Relaxed structures: amorphous Sn35Zn27Al20Ga18 oxide

A learned potential made each cell by melting and quenching, and DFT then relaxed it at 0 K.

A cell of the glass, with its volume free (Al7Ga7O60Sn14Zn11), relaxed in r2SCAN+rVV10:
99
Lattice="10.5317 0 0 0 10.5317 0 0 0 10.5317" pbc="T T T"
Zn 8.395 0.067 0.1
O 4.253 8.562 0.059
O 5.038 1.909 0.176
O 6.937 4.371 0.206
O 6.564 9.91 0.272
Al 2.546 9.48 0.547
O 10.143 3.331 0.663
O 1.399 5.895 0.756
O 2.482 2.666 0.914
O 4.175 5.844 0.852
O 9.969 8.056 1.129
O 6.762 6.916 1.21
Ga 5.893 8.469 1.161
Zn 0.705 1.675 1.306
O 1.115 10.301 1.319
Zn 8.363 3.678 1.435
O 3.641 0.037 1.512
Zn 8.59 6.792 1.53
Zn 5.821 5.163 1.731
O 9.069 0.043 1.904
Zn 0.384 4.559 1.892
Sn 4.029 1.995 2.1
Al 10.397 9.4 2.121
Sn 2.76 6.362 2.201
O 2.462 8.322 2.171
O 9.158 5.277 2.619
O 5.192 8.411 2.825
O 7.491 2.76 2.922
O 5.024 3.563 2.857
O 10.507 2.132 3.078
O 1.575 5.1 3.319
Sn 3.623 9.641 3.344
Sn 8.66 1.283 3.419
O 4.825 0.735 3.518
O 6.512 5.404 3.623
O 2.696 2.45 3.708
O 3.932 6.14 3.824
O 10.283 8.821 3.792
O 7.347 10.287 3.95
Al 6.437 3.587 4.3
Zn 3.559 4.162 4.252
Ga 8.394 5.662 4.294
Sn 5.639 7.131 4.353
O 1.957 10.148 4.426
O 7.712 7.488 4.466
Sn 1.104 1.628 4.698
Ga 5.872 0.307 4.981
O 9.655 0.612 5.047
Al 0.941 5.32 4.98
Sn 8.649 9.208 5.042
O 4.633 9.03 5.098
O 1.613 7.123 5.175
Al 1 8.797 5.169
O 7.865 4.187 5.263
O 6.615 1.998 5.416
O 0.432 3.564 5.484
O 9.878 5.98 5.49
O 4.993 3.975 5.645
O 2.328 5.007 6.21
O 4.532 0.743 6.304
O 5.574 6.907 6.348
O 10.108 8.621 6.34
Zn 9.075 3.324 6.381
O 1.793 1.545 6.542
O 7.278 9.445 6.587
Ga 3.9 9.639 6.761
Al 9.667 6.985 6.925
O 2.238 8.9 6.886
Sn 5.346 2.445 6.985
Ga 1.819 3.341 6.961
Sn 2.244 6.886 7.104
Zn 4.949 5.27 7.193
O 9.262 1.808 7.545
Al 6.505 7.966 7.499
O 8.073 6.978 7.599
Zn 8.17 0.275 7.743
O 3.621 2.965 8
O 0.473 6.687 8.076
O 5.126 9.105 8.084
O 6.173 3.967 8.246
O 8.996 4.339 8.201
O 3.55 6.174 8.371
O 6.227 1.251 8.455
O 1.183 3.593 8.695
O 6.092 6.836 9.008
Sn 7.623 5.5 9.057
O 9.094 9.713 9.083
Zn 0.431 10.01 9.06
Sn 9.833 2.789 9.221
O 3.111 0.235 9.454
Sn 2.518 2.203 9.509
Sn 5.082 10.51 9.637
O 0.66 1.282 9.682
Ga 6.47 2.74 9.819
Ga 4.424 6.849 9.841
O 1.587 8.573 9.787
Sn 0.304 7.07 10.13
O 8.148 2.017 10.238
O 9.127 6.082 10.242

A cell of the glass, with its volume free (Al9Ga7O60Sn13Zn10), relaxed in r2SCAN+rVV10:
99
Lattice="10.6308 0 0 0 10.6308 0 0 0 10.6308" pbc="T T T"
Zn 4.79 6.176 0.159
O 5.304 8.018 0.237
O 2.418 9.394 0.189
O 8.376 2.428 0.282
O 5.86 0.139 0.39
O 8.48 8.629 0.561
O 4.044 4.386 0.683
Ga 10.176 5.462 0.778
O 0.214 7.366 0.99
Zn 4.204 1.117 1.071
Ga 7.053 1.467 1.12
Al 1.98 7.727 1.063
Ga 2.056 4.309 1.194
Sn 6.659 9.154 1.318
O 6.583 4.861 1.362
O 0.381 0.663 1.777
O 2.443 6.041 1.806
O 5.626 2.252 1.945
Al 5.224 3.916 1.946
O 0.282 4.147 1.919
Al 9.316 7.811 1.933
O 7.855 0.159 2.163
O 2.651 2.809 2.191
O 9.17 6.055 2.423
O 3.181 0.253 2.477
Al 1.791 1.294 2.58
O 7.605 8.01 2.748
Ga 9.564 0.131 2.82
O 2.413 8.282 2.763
Zn 7.318 5.876 2.869
O 5.339 9.097 2.956
O 10.019 8.945 3.18
Al 3.643 9.427 3.328
O 4.525 4.345 3.468
Zn 10.092 4.734 3.537
Ga 2.242 6.477 3.559
Al 3.09 3.149 3.939
O 1.673 1.812 4.251
Ga 6.53 8.334 4.261
O 2.181 4.562 4.441
O 0.571 6.407 4.421
O 6.255 6.486 4.35
O 9.546 0.893 4.473
O 7.251 3.432 4.717
Al 4.868 5.527 4.73
O 3.665 6.811 4.703
O 4.173 2.036 4.783
Sn 10.239 8.158 5.006
O 3.738 9.567 5.115
O 10.016 3.801 5.25
Ga 5.636 2.865 5.443
O 8.83 6.937 5.51
Sn 0.296 1.808 5.656
O 6.888 9.438 5.662
O 1.374 8.519 5.88
Zn 8.265 0.143 5.968
Zn 3.458 0.627 5.961
Sn 1.013 5.002 6.003
O 4.922 4.484 6.12
Sn 3.308 7.967 6.322
O 9.753 9.538 6.42
Sn 8.224 3.407 6.476
O 6.627 1.905 6.741
O 1.358 3.171 6.809
O 1.497 0.653 6.936
O 9.367 1.655 6.917
O 2.36 6.204 7.016
O 7.556 5.182 7.126
Al 8.79 6.425 7.196
O 4.959 7.417 7.341
Zn 5.651 5.6 7.516
O 10.417 5.606 7.484
Zn 6.595 8.614 7.451
O 4.031 1.516 7.602
Sn 0.746 9.48 7.635
O 2.768 9.107 7.953
O 8.09 7.692 8.165
Sn 2.289 2.293 8.408
Sn 5.877 1.072 8.475
O 8.543 3.329 8.529
O 5.333 9.782 8.489
O 3.046 4.161 8.704
O 7.726 0.378 8.801
Sn 1.521 6.099 8.826
O 0.43 7.815 8.775
Sn 9.318 1.539 9.101
O 10.28 10.239 9.236
O 5.668 5.083 9.386
Zn 9.249 8.4 9.491
O 0.667 1.908 9.578
Sn 3.932 8.826 9.563
O 5.931 2.677 9.689
Al 4.379 3.616 9.732
O 3.433 1.998 10.139
Sn 7.466 4.194 10.057
O 2.959 7.023 10.06
O 8.791 5.618 10.239
O 1.018 4.898 10.289
Zn 1.001 0.113 10.609

A cell of the glass, with its volume free (Al7Ga7O60Sn14Zn11), relaxed in r2SCAN+rVV10:
99
Lattice="10.6087 0 0 0 10.6087 0 0 0 10.6087" pbc="T T T"
O 5.061 8.41 0.095
Sn 0.907 7.095 0.329
O 9.188 10.602 0.304
O 10.053 2.665 0.405
Zn 6.069 2.135 0.657
Ga 5.218 10.133 0.672
Al 3 1.329 0.829
Sn 0.916 3.942 0.854
Zn 4.093 4.262 0.966
O 0.597 8.99 1.028
Zn 5.892 6.944 1.121
Zn 8.953 8.702 1.405
O 10.54 5.61 1.468
O 6.513 0.452 1.588
O 3.6 10.363 1.621
O 1.417 0.964 1.73
O 4.321 2.479 1.707
Sn 10.047 1.252 1.828
O 2.38 7.448 1.807
O 2.453 4.521 1.984
O 7.273 7.843 2.047
Ga 2.111 9.37 2.057
O 4.71 5.772 2.22
O 8.249 2.15 2.61
Al 2.712 6.078 2.821
O 9.219 10.468 3.002
Al 7.465 0.465 3.114
O 0.148 3.11 3.129
Ga 10.031 6.111 3.183
O 9.516 7.862 3.285
Zn 4.94 2.339 3.473
O 8.482 5.197 3.646
O 1.148 5.897 3.813
O 1.607 9.652 3.808
Ga 7.641 7.866 3.889
Ga 5.133 5.552 3.994
Sn 8.909 3.359 4.063
O 6.987 9.59 4.154
O 6.353 1.32 4.257
Zn 10.349 9.343 4.307
O 3.519 6.544 4.451
Al 1.094 3.26 4.671
O 5.344 3.901 4.692
O 6.273 6.718 4.739
O 3.77 1.72 4.957
O 4.206 9.674 5.028
Sn 2.479 0.223 5.121
Al 5.781 10.469 5.092
O 0.89 1.594 5.244
O 2.525 4.117 5.197
O 10.42 4.247 5.541
O 8.833 2.179 5.646
Sn 1.823 6.245 5.67
O 0.598 7.812 5.72
O 8.311 7.555 5.753
Zn 4.37 7.951 5.824
O 9.743 10.153 6.069
Sn 4.094 3.312 6.232
Al 6.979 6.601 6.386
Al 10.153 1.23 6.557
Zn 7.346 1.743 6.724
O 6.145 0.201 6.767
O 1.844 10.463 6.912
Sn 9.722 8.338 6.976
O 2.926 7.365 7.088
O 5.727 7.565 7.149
O 4.403 4.966 7.35
O 1.659 5.128 7.392
O 5.804 2.712 7.504
Sn 10.418 4.432 7.543
O 7.266 5.322 7.59
O 3.383 2.03 7.716
O 9.855 6.402 7.706
O 0.443 2.456 7.751
O 8.814 1.281 8.085
Sn 2.297 9.086 8.242
Sn 4.995 0.844 8.315
O 4.252 9.547 8.257
O 8.1 8.436 8.423
O 0.286 8.897 8.545
Ga 5.908 4.375 8.634
Sn 3.039 5.829 8.707
Ga 1.873 1.841 8.764
Sn 5.989 8.407 8.907
Zn 8.336 10.344 9.137
O 9.341 4.419 9.201
Sn 8.501 6.325 9.206
O 6.432 10.354 9.444
O 1.974 0.174 9.593
Zn 8.64 2.637 9.58
O 2.469 7.59 9.629
O 4.461 4.957 9.849
O 6.649 6.575 9.868
O 6.818 3.287 9.972
O 1.44 5.305 10.003
Zn 0.234 10.126 10.084
O 4.48 1.098 10.253
O 2.238 2.703 10.422
O 9.537 7.383 10.528

A cell of the glass, with its volume free (Al9Ga7O62Sn14Zn10), relaxed in r2SCAN+rVV10:
102
Lattice="10.8214 0 0 0 10.8214 0 0 0 10.8214" pbc="T T T"
O 1.526 10.498 0.005
O 8.695 1.42 0.162
Zn 2.563 8.931 0.344
Zn 7.212 0.053 0.382
O 8.783 9.605 0.379
Sn 10.431 0.118 0.615
O 0.325 4.506 0.834
O 3.438 4.112 0.932
Sn 5.89 7.977 0.86
O 7.663 4.072 0.992
O 1.767 7.219 1.005
O 9.721 7.523 1.325
Sn 1.692 3.123 1.548
Sn 3.294 6.004 1.503
Ga 8.08 2.408 1.621
O 4.185 8.831 1.631
O 0.171 1.725 1.722
O 6.653 1.198 1.882
O 3.035 1.544 1.881
Sn 0.206 6.171 2.034
Al 8.88 8.882 2.15
O 6.1 6.315 2.35
O 7.07 8.926 2.337
O 10.147 10.108 2.406
Ga 7.502 5.137 2.478
O 1.878 5.126 2.759
O 9.257 5.462 2.968
O 9.027 2.359 3.211
O 3.803 6.805 3.26
Ga 5.744 0.794 3.371
Al 3.847 8.668 3.381
Al 10.723 1.855 3.517
O 1.441 2.846 3.643
Zn 0.354 9.186 3.729
Sn 2.801 1.33 3.813
O 7.143 3.967 3.93
O 0.284 7.096 3.889
O 9.029 8.512 3.993
O 4.234 10.51 4.006
O 4.741 2.212 4.08
Al 5.476 6.501 4.074
O 2.275 8.902 4.121
O 0.847 0.426 4.204
O 6.904 0.019 4.592
Zn 2.608 5.281 4.568
O 5.195 8.268 4.56
Sn 7.142 8.786 4.591
Al 8.626 3.168 4.769
Sn 9.337 6.449 4.773
O 7.234 6.722 4.754
O 4.756 5.15 4.952
O 10.206 2.222 5.335
Sn 5.703 3.477 5.287
O 9.329 4.592 5.584
Al 1.816 8.255 5.691
O 2.898 0.938 5.859
O 7.398 2.383 5.867
Al 4.013 10.325 5.916
O 2.021 6.551 5.952
Sn 0.34 0.611 6.194
O 2.537 3.995 6.164
O 0.474 9.395 6.177
O 7.577 9.248 6.521
Sn 7.296 0.445 6.59
O 9.756 7.159 6.586
O 3.171 8.973 6.668
Zn 10.394 3.629 6.941
O 5.047 2.697 7.02
O 9.341 0.358 7.083
O 5.285 10.688 7.118
Zn 9.422 9.083 7.156
Sn 3.052 2.488 7.324
Ga 2.475 5.444 7.444
O 1.055 1.843 7.628
O 4.129 6.506 7.902
O 0.699 4.865 8.033
Al 3.242 8.01 8.169
Sn 10.665 6.692 8.284
O 7.294 1.099 8.511
O 1.729 7.227 8.524
O 3.085 0.874 8.649
Zn 6.195 2.729 8.692
O 9.452 3.248 8.679
O 3.415 4.098 8.774
O 9.912 8.452 8.938
Ga 9.064 1.503 8.979
O 6.34 4.559 9.119
Sn 4.815 10.697 9.176
Ga 4.757 5.431 9.254
O 10.552 0.543 9.447
O 3.637 9.098 9.449
Al 1.469 0.966 9.466
Zn 0.069 3.988 9.816
O 9.576 5.953 9.791
O 5.203 1.646 10.04
Zn 7.858 5.115 10.128
O 1.646 2.533 10.309
Zn 3.711 2.763 10.405
Ga 8.996 7.817 10.412
O 6.044 9.649 10.377
O 7.302 7.075 10.61
O 4.551 6.542 10.804

A cell of the glass, with its volume free (Al7Ga7O60Sn14Zn11), relaxed in r2SCAN+rVV10:
99
Lattice="10.6434 0 0 0 10.6434 0 0 0 10.6434" pbc="T T T"
Zn 3.213 10.238 0.137
Ga 5.834 3.345 0.183
O 1.903 1.379 0.27
O 7.541 7.424 0.292
O 2.906 5.937 0.393
Al 0.802 2.766 0.581
Al 2.28 7.643 0.738
O 9.952 1.765 0.771
O 9.052 5.302 0.797
Zn 8.116 9.112 0.85
O 5.868 5.134 0.914
Ga 0.272 5.328 1.018
Zn 5.94 0.633 1.193
O 1.782 9.345 1.237
Sn 0.38 0.08 1.277
O 3.962 7.852 1.386
Al 4.468 6.099 1.599
O 0.785 6.995 1.66
O 4.165 10.502 1.824
O 5.993 2.432 1.863
Sn 7.486 6.035 1.936
O 0.902 3.848 2.023
O 9.514 9.732 2.213
O 6.746 9.743 2.252
Ga 5.127 8.822 2.496
O 5.906 7.014 2.706
O 1.207 1.151 2.898
O 8.504 7.484 3.016
O 3.746 5.57 3.126
Sn 3.228 0.832 3.318
O 7.61 4.658 3.341
Sn 10.463 7.742 3.305
Al 6.289 2.082 3.55
O 3.109 2.843 3.516
Ga 8.102 10.024 3.534
O 7.838 1.235 3.862
Sn 1.128 3.121 3.898
O 5.09 0.877 4.085
O 9.822 3.203 4.133
O 10.334 5.962 4.289
O 4.9 8.696 4.336
Zn 3.771 7.156 4.498
O 1.862 7.45 4.504
Sn 4.131 4.307 4.581
Zn 6.714 7.618 4.581
O 10.528 9.16 4.664
O 5.893 3.25 4.806
Sn 8.747 4.812 4.932
O 2.674 10.599 4.988
O 7.6 9.285 5.109
Ga 8.95 1.927 5.166
O 2.04 4.646 5.24
Zn 4.679 10.207 5.63
O 4.729 5.898 5.709
Ga 0.97 6.116 5.714
O 7.546 6.263 5.819
Sn 1.598 9.096 5.761
O 1.097 2.498 5.889
O 9.742 0.612 6.094
O 3.853 3.145 6.239
O 8.209 3.267 6.195
Al 5.499 2.656 6.493
O 3.452 8.833 6.629
O 10.156 5.272 6.741
Zn 8.483 9.838 6.698
Al 2.292 3.487 6.869
O 5.379 0.934 6.992
O 1.02 7.518 7.001
Zn 8.948 6.825 7.107
Sn 6.01 5.921 7.326
Sn 0.485 1.306 7.377
O 5.93 7.938 7.547
O 6.03 3.914 7.604
O 1.077 10.066 7.56
O 9.151 8.499 7.901
O 7.832 0.513 8.069
O 2.147 2.141 8.108
Zn 7.966 3.609 8.14
O 2.221 4.831 8.052
Sn 4.03 8.078 8.323
Zn 0.317 4.996 8.511
O 7.86 5.646 8.451
O 9.898 2.342 8.562
O 4.447 6.175 8.74
Sn 0.337 8.548 8.75
Sn 6.01 0.238 8.796
O 4.556 9.638 9.44
Al 3.251 5.104 9.505
Zn 3.291 2.078 9.591
O 10.442 6.728 9.559
O 2.249 8.193 9.571
Sn 8.775 1.233 9.811
O 7.462 2.843 9.894
Ga 8.64 6.396 9.933
O 5.066 1.417 10.099
O 4.119 3.722 10.088
O 10.203 10.073 10.066
O 0.714 4.198 10.222
O 7.324 10.638 10.526

A cell of the glass, with its volume free (Al8Ga8O63Sn14Zn11), relaxed in r2SCAN+rVV10:
104
Lattice="10.6573 0 0 0 10.6573 0 0 0 10.6573" pbc="T T T"
Zn 5.887 9.914 0.095
O 7.616 6.914 0.197
O 2.442 1.139 0.527
Sn 6.956 5.031 0.468
O 10.565 0.242 0.583
O 10.115 3.099 0.636
Al 10.462 4.935 0.596
O 2.134 9.169 0.73
O 0.043 6.854 0.802
Al 7.447 1.678 1.091
Sn 3.397 4.964 1.058
O 1.433 4.559 1.17
Zn 1.338 2.603 1.312
O 6.047 0.762 1.385
O 5.328 5.655 1.467
O 8.863 9.36 1.455
O 7.02 3.328 1.639
O 8.895 5.163 1.637
Sn 8.837 7.374 1.725
O 5.209 9.041 1.812
Zn 1.518 7.627 2.023
Ga 2.199 10.536 2.073
O 3.578 3.292 2.176
O 3.188 6.725 2.16
Ga 10.051 0.087 2.367
O 8.586 1.41 2.434
Al 5.251 10.604 2.688
O 0.964 1.257 2.773
Sn 5.063 7.328 2.815
O 7.12 7.073 2.863
Sn 8.385 3.51 3.12
O 1.165 9.17 3.119
O 3.594 0.276 3.152
O 9.7 7.312 3.543
Ga 3.729 3.286 3.99
Zn 7.944 0.275 4.116
O 6.01 0.5 4.172
O 10.035 3.3 4.163
O 9.805 10.392 4.218
Ga 0.73 2.107 4.384
O 4.487 8.377 4.407
O 5.572 3.54 4.521
O 8.099 4.934 4.539
O 1.946 3.481 4.572
O 3.672 5.235 4.703
Sn 7.942 6.972 4.739
Sn 0.098 8.606 4.764
O 7.52 8.974 4.786
O 7.874 2.285 4.982
Zn 3.801 10.429 5.007
O 5.987 6.549 5.252
Al 5.247 5.006 5.437
O 1.574 7.213 5.378
O 3.902 1.802 5.549
Sn 5.976 1.915 5.736
Sn 1.871 5.222 5.657
Ga 8.979 3.706 5.873
O 0.929 1.404 6.038
O 9.429 7.541 6.104
Al 4.839 7.839 6.097
O 10.602 4.817 6.258
Ga 7.308 9.552 6.49
O 3.713 9.319 6.557
O 0.646 9.373 6.61
O 6.138 0.22 6.887
Zn 2.512 2.237 6.984
Ga 10.189 0.887 7.089
O 5.221 4.671 7.137
O 3.626 6.872 7.147
Ga 2.157 8.215 7.105
O 8.082 4.944 7.155
O 6.301 8.151 7.186
O 8.933 10.135 7.22
O 9.24 2.52 7.373
O 2.467 4.26 7.365
O 6.492 2.621 7.577
Sn 9.786 5.861 7.746
Al 9.941 8.642 7.692
O 0.646 7.176 8.022
Al 6.718 4.296 8.115
Zn 4.199 10.228 8.216
O 2.766 1.054 8.491
Sn 3.833 5.306 8.49
O 8.76 7.424 8.485
Zn 6.823 1.029 8.647
O 0.122 1.287 8.84
O 2.363 9.005 8.881
Sn 6.847 7.678 9.098
O 6.029 5.708 9.22
O 10.38 9.316 9.348
Sn 9.481 2.783 9.425
O 10.193 4.795 9.418
O 5.162 0.633 9.529
O 5.096 8.492 9.593
O 7.614 3.788 9.66
O 7.557 9.515 9.685
Sn 1.421 0.006 9.761
Zn 0.911 7.662 9.886
Zn 3.864 1.959 9.989
O 4.031 3.885 10.006
O 2.939 6.284 10.053
O 8.235 1.211 10.192
Al 9.109 10.095 10.415
Zn 3.503 8.14 10.458
